Relaxed structures: P63/mmc Er(10-10) on Pnma LaAsTe(001)

5 cells of Er(10-10) on 3 of LaAsTe(001), with [2-423] along [1-10]; the film is strained by +4.4% and −3.6% in the plane and −0.5% along its normal. The learned potential PET-MAD placed the film on the substrate, for up to three pairs of terminations. DFT then relaxed up to 6 Å on each side of the interface, with the rest of the substrate held and the rest of the film rigid, and the same atoms of each slab alone.

The interface (As30Er40La30Te30), relaxed in r2SCAN+rVV10:
130
Lattice="4.1834 7.8981 0 -8.3667 7.8981 0 0 0 50.4" pbc="T T F"
Te -3.135 3.256 6.877
Te 1.048 3.256 6.877
Te -3.135 11.154 6.877
La -5.221 5.448 7.464
La -1.038 5.448 7.464
La -5.221 13.346 7.464
As -5.231 8.497 8.098
As -1.048 8.497 8.098
As 3.136 8.497 8.098
As -7.319 7.234 9.011
As -3.136 7.234 9.011
As 1.047 7.234 9.011
La 1.046 2.127 10.161
La -3.137 10.025 10.161
La 1.046 10.025 10.161
Te -1.045 4.531 10.407
Te -5.228 12.429 10.407
Te -1.045 12.429 10.407
La -3.138 6.134 12.224
La 1.046 6.134 12.224
La -3.137 14.032 12.224
Te -5.229 8.627 12.277
Te -1.046 8.627 12.277
Te 3.138 8.627 12.277
As -3.138 3.251 13.439
As 1.046 3.251 13.439
As -3.138 11.149 13.439
As -1.046 4.647 14.238
As -5.229 12.545 14.238
As -1.046 12.545 14.238
Te -7.321 7.169 15.4
Te -3.138 7.169 15.4
Te 1.046 7.169 15.4
La -1.046 1.764 15.453
La -5.229 9.662 15.453
La -1.046 9.662 15.453
La -5.229 5.713 17.404
La -1.046 5.713 17.404
La -5.229 13.611 17.404
Te -3.138 3.22 17.457
Te 1.046 3.22 17.457
Te -3.138 11.118 17.457
As -5.229 8.596 18.619
As -1.046 8.596 18.619
As 3.138 8.596 18.619
As -7.321 7.2 19.418
As -3.138 7.2 19.418
As 1.046 7.2 19.418
La 1.046 2.185 20.633
Te -1.046 4.678 20.58
La -3.137 10.083 20.633
La 1.046 10.083 20.633
Te -5.229 12.576 20.58
Te -1.046 12.576 20.58
La -3.138 6.134 22.584
La 1.046 6.134 22.584
Te -5.229 8.627 22.637
Te -1.046 8.627 22.637
Te 3.138 8.627 22.637
La -3.137 14.032 22.584
As -3.138 3.251 23.799
As 1.046 3.251 23.799
As -3.138 11.149 23.799
As -1.046 4.647 24.598
As -5.229 12.545 24.598
As -1.046 12.545 24.598
La -1.046 1.764 25.813
Te -7.321 7.169 25.76
Te -3.138 7.169 25.76
Te 1.046 7.169 25.76
La -5.229 9.662 25.813
La -1.046 9.662 25.813
Te -3.102 3.393 27.612
Te 1.028 3.377 27.67
La -5.282 5.654 27.752
Te -3.163 11.084 27.825
La -5.21 13.605 27.782
La -1.062 5.825 27.872
As 3.27 8.517 29.033
As -5.339 8.354 29.068
As -0.713 8.419 29.306
As -3.448 7.018 29.839
As -7.404 7.134 29.949
As 1.258 7.171 29.93
La 1.042 2.271 30.625
La 1.209 10.332 30.581
La -3.127 9.749 30.814
Te -1.285 12.349 31.118
Te -0.835 4.817 31.235
Te -5.2 12.46 31.227
Er 3.161 7.624 32.223
Er -0.369 7.634 32.446
Er -3.35 5.855 32.654
Er -5.798 10.325 33.423
Er -3.221 12.393 33.491
Er -1.226 2.952 33.664
Er 1.352 5.084 33.772
Er -0.33 10.74 33.769
Er -6.183 7.301 33.901
Er -3.063 8.905 34.214
Er 1.494 8.135 35.499
Er -1.649 6.373 35.732
Er 0.751 1.833 36.047
Er -5.104 5.03 36.036
Er -4.333 11.245 36.218
Er -3.922 14.454 36.727
Er -1.318 9.645 36.936
Er -2.257 3.302 36.954
Er 1.127 4.971 37.041
Er -4.75 8.1 36.953
Er -0.951 0.996 38.999
Er -3.461 5.735 38.999
Er -0.114 7.315 38.999
Er -5.971 10.474 38.999
Er -2.624 12.054 38.999
Er -0.534 4.157 40.043
Er 2.812 5.736 40.043
Er -6.391 7.316 40.043
Er -3.044 8.896 40.043
Er 0.302 10.475 40.043
Er 0.716 1.781 42.042
Er -5.141 4.94 42.042
Er -1.794 6.52 42.042
Er 1.553 8.1 42.042
Er -4.304 11.259 42.042
Er -2.212 3.363 43.143
Er 1.135 4.943 43.143
Er -4.722 8.102 43.143
Er -1.375 9.682 43.143
Er -3.885 14.421 43.143

The strained slab of P63/mmc Er(10-10) alone (Er40), relaxed in r2SCAN+rVV10:
40
Lattice="4.1834 7.8981 0 -8.3667 7.8981 0 0 0 24" pbc="T T F"
Er -0.969 1 7.003
Er -3.479 5.739 7.003
Er -0.131 7.317 7.003
Er -5.99 10.479 7.003
Er -2.643 12.059 7.003
Er -0.552 4.159 8.079
Er 2.796 5.739 8.08
Er -6.407 7.32 8.079
Er -3.061 8.899 8.078
Er 0.285 10.478 8.078
Er 0.705 1.79 9.958
Er -5.152 4.95 9.957
Er -1.805 6.53 9.957
Er 1.541 8.109 9.958
Er -4.315 11.268 9.958
Er -2.225 3.37 10.985
Er 1.122 4.95 10.985
Er -4.734 8.109 10.985
Er -1.387 9.688 10.985
Er -3.897 14.427 10.985
Er -0.967 1.002 13.101
Er -3.477 5.74 13.101
Er -0.131 7.32 13.101
Er -5.987 10.479 13.101
Er -2.641 12.059 13.101
Er -0.551 4.162 14.144
Er 2.796 5.741 14.144
Er -6.407 7.321 14.144
Er -3.061 8.901 14.144
Er 0.286 10.48 14.144
Er 0.7 1.786 16.143
Er -5.157 4.946 16.143
Er -1.81 6.525 16.143
Er 1.536 8.105 16.143
Er -4.32 11.264 16.143
Er -2.228 3.369 17.244
Er 1.119 4.948 17.244
Er -4.738 8.107 17.244
Er -1.391 9.687 17.244
Er -3.901 14.426 17.244
